Relaxed point defects in La6Al3LiSe14 (P3)

Each is one defect in a periodic cell, named by the atoms that it adds and removes. Nearby atoms may have rearranged, and its site needn't be the most stable one. Unless it was free, the lattice is the bulk crystal's, which may come from another functional.

One Se vacancy (Al9La18Li3Se41), relaxed in r2SCAN:
71
Lattice="5.2945 -9.1703 6.4204 -10.5889 0 6.4204 -10.5889 -18.3405 6.4204" pbc="T T T"
Se -1.714 -1.273 1.803
Se -1.744 -4.76 3.294
Se -5.293 -3.058 3.336
Li -5.293 -9.181 3.367
Al -0.006 -6.116 4.211
La -5.687 -5.749 4.762
La -7.402 -1.346 4.757
Se -5.03 -11.297 5.181
Se -7.228 -8.328 5.157
Se -3.55 -7.952 5.199
Se -1.998 -13.072 6.448
Se 0.281 -10.054 6.438
Se -10.302 -10.086 6.511
Se -10.597 -6.104 6.536
Se -3.536 -4.386 6.502
Se -7.306 -3.906 6.49
Se -5.312 -15.287 6.587
Al -5.272 -9.184 6.638
Al -10.584 -18.329 6.657
Al -10.302 -12.491 7.162
Al 0.019 -12.22 7.395
La -4.781 -12.611 7.937
La -8.52 -7.873 7.888
La -10.155 -3.452 7.939
La -7.775 -16.36 8.001
La -2.552 -7.071 7.964
Se -10.809 -16.127 8.141
Se -7.036 -10.551 8.112
Se -8.593 -19.22 8.216
Se -3.292 -10.014 8.25
Se -5.582 -7.059 8.18
Se -7.033 -13.94 9.641
Se -10.524 -12.288 9.609
Se -5.567 -17.494 9.744
Se -13.857 -14.459 9.72
Se -3.233 -14.466 9.723
Se -10.9 -8.293 9.697
Se -8.552 -5.321 9.694
Se -5.267 -21.413 9.814
Li -10.577 -18.349 9.809
Li -5.298 -9.178 9.784
Al -5.294 -15.285 10.604
Al -15.89 -15.298 10.653
La -10.977 -14.879 11.123
La -8.088 -11.277 11.105
La -12.642 -10.575 11.05
La -5.768 -24.057 11.222
La -13.357 -20.41 11.178
La -2.774 -20.43 11.288
La -7.388 -19.724 11.26
Se -10.372 -20.46 11.624
Se -12.525 -17.467 11.615
Se -8.873 -17.085 11.587
Se -5.069 -11.267 11.609
Se -7.234 -8.333 11.598
Se -7.328 -22.262 12.92
Se -15.608 -19.218 12.925
Se -8.816 -13.549 12.887
Se -10.611 -24.458 12.99
Al -10.597 -18.343 13.079
Al -15.875 -21.401 13.864
La -8.489 -26.158 14.344
La -7.832 -16.233 14.339
La -10.17 -21.786 14.374
La -13.768 -17.015 14.372
Se -12.324 -19.655 14.641
Se -8.587 -19.19 14.576
Se -10.84 -16.188 14.627
Se -10.882 -26.642 16.133
Se -12.382 -23.116 16.241
Se -14.149 -26.198 18.073
